Relaxed point defects in Sc3SiS2 (Cmcm)

Each is one defect in a periodic cell, named by the atoms that it adds and removes. Nearby atoms may have rearranged, and its site needn't be the most stable one. Unless it was free, the lattice is the bulk crystal's, which may come from another functional.

One S vacancy (S35Sc54Si18), relaxed in r2SCAN:
107
Lattice="0 0 11.0693 -11.3392 0 0 28.3481 -15.3405 0" pbc="T T T"
Sc 17.009 -13.983 0.922
Sc 20.791 -13.995 0.922
Sc 24.566 -13.995 0.922
S 13.227 -11.489 0.922
S 17.009 -11.477 0.922
S 20.791 -11.489 0.922
Sc 5.67 -8.964 0.922
Sc 9.422 -8.966 0.922
Sc 13.257 -8.966 0.922
S 1.903 -6.353 0.922
S 9.436 -6.353 0.922
Sc -1.896 -3.659 0.922
Sc 1.896 -3.659 0.922
Sc 5.67 -3.614 0.922
Si -9.448 -0.827 0.922
Si -5.67 -0.839 0.922
Si -1.891 -0.827 0.922
Sc 11.339 -6.358 2.732
Si 18.899 -14.504 2.768
Si 22.678 -14.509 2.768
Si 26.458 -14.504 2.768
Sc 11.339 -11.685 2.769
Sc 15.116 -11.653 2.77
Sc 18.902 -11.653 2.77
S 7.553 -8.98 2.762
S 11.339 -8.983 2.76
S 15.126 -8.98 2.762
Sc 3.735 -6.383 2.807
Sc 7.605 -6.383 2.807
S -3.795 -3.865 2.751
S 3.795 -3.865 2.751
S 0 -3.845 2.767
Sc -7.561 -1.349 2.768
Sc -3.778 -1.349 2.768
Sc 0 -1.342 2.764
Sc 17.009 -13.994 4.616
Sc 20.79 -13.997 4.612
Sc 24.567 -13.997 4.612
S 13.228 -11.494 4.613
S 17.009 -11.492 4.613
S 20.79 -11.494 4.613
Sc 5.67 -8.97 4.589
Sc 9.438 -8.976 4.601
Sc 13.241 -8.976 4.601
S 1.888 -6.354 4.617
S 5.67 -6.355 4.584
S 9.451 -6.354 4.617
Sc -1.904 -3.666 4.598
Sc 1.904 -3.666 4.598
Sc 5.67 -3.662 4.605
Si -9.449 -0.834 4.612
Si -5.67 -0.834 4.611
Si -1.89 -0.834 4.612
Si 18.9 -14.508 6.457
Si 22.678 -14.511 6.457
Si 26.457 -14.508 6.457
Sc 11.339 -11.68 6.457
Sc 15.118 -11.679 6.457
Sc 18.9 -11.679 6.457
S 7.552 -8.985 6.457
S 11.339 -8.994 6.457
S 15.126 -8.985 6.457
Sc 3.825 -6.364 6.457
Sc 7.514 -6.364 6.457
Sc 11.339 -6.368 6.457
S -3.783 -3.85 6.457
S 3.783 -3.85 6.457
S 0 -3.847 6.457
Sc -7.559 -1.348 6.457
Sc -3.78 -1.348 6.457
Sc 0 -1.349 6.457
Sc 17.009 -13.994 8.299
Sc 20.79 -13.997 8.302
Sc 24.567 -13.997 8.302
S 13.228 -11.494 8.301
S 17.009 -11.492 8.301
S 20.79 -11.494 8.301
Sc 5.67 -8.97 8.325
Sc 9.438 -8.976 8.313
Sc 13.241 -8.976 8.313
S 1.888 -6.354 8.297
S 5.67 -6.355 8.331
S 9.451 -6.354 8.297
Sc -1.904 -3.666 8.316
Sc 1.904 -3.666 8.316
Sc 5.67 -3.662 8.31
Si -9.449 -0.834 8.302
Si -5.67 -0.834 8.304
Si -1.89 -0.834 8.302
Si 18.899 -14.504 10.147
Si 22.678 -14.509 10.146
Si 26.458 -14.504 10.147
Sc 11.339 -11.685 10.145
Sc 15.116 -11.653 10.144
Sc 18.902 -11.653 10.144
Sc 3.735 -6.383 10.107
Sc 7.605 -6.383 10.107
S 0 -3.845 10.147
Sc -7.561 -1.349 10.146
Sc -3.778 -1.349 10.146
Sc 0 -1.342 10.15
S 7.553 -8.98 10.152
S 11.339 -8.983 10.155
S 15.126 -8.98 10.152
Sc 11.339 -6.358 10.182
S -3.795 -3.865 10.163
S 3.795 -3.865 10.163
